Relaxed surfaces of CdZnSn2N4 (Pmn21)

Miller indices refer to the conventional cell with roughly a = 6.9 Å, b = 6.0 Å, c = 5.6 Å. A slab's termination, or an adsorbate's site, needn't be the most stable one. Unless it was free, the lattice is the bulk crystal's, which may come from another functional.

A (010) slab (4 Cd, 16 N, 8 Sn and 4 Zn atoms), relaxed in r2SCAN+rVV10:
32
Lattice="5.5948 0 0 0 6.8282 0 0 0 24.5209" pbc="T T F"
N 3.318 0 7.183
Cd 5.483 0 7.351
N 3.57 3.414 7.371
Zn 5.459 3.414 7.666
Sn 2.824 1.706 8.203
Sn 2.824 5.123 8.203
N 0.754 1.795 8.328
N 0.754 5.033 8.328
N 3.537 1.596 10.182
N 3.537 5.233 10.182
Sn 5.592 1.703 10.287
Sn 5.592 5.125 10.287
N 0.781 0 11.139
Zn 2.824 0 11.2
N 0.548 3.414 11.327
Cd 2.819 3.414 11.266
N 3.346 0 13.193
Cd 0.022 0 13.255
Zn 0.026 3.414 13.321
N 3.578 3.414 13.381
Sn 2.795 1.711 14.234
Sn 2.795 5.117 14.234
N 0.74 1.818 14.338
N 0.74 5.01 14.338
N 3.552 1.619 16.193
N 3.552 5.209 16.193
Sn 0.026 1.708 16.317
Sn 0.026 5.12 16.317
Zn 2.662 0 16.855
N 0.773 0 17.15
Cd 2.685 3.414 17.17
N 0.52 3.414 17.338
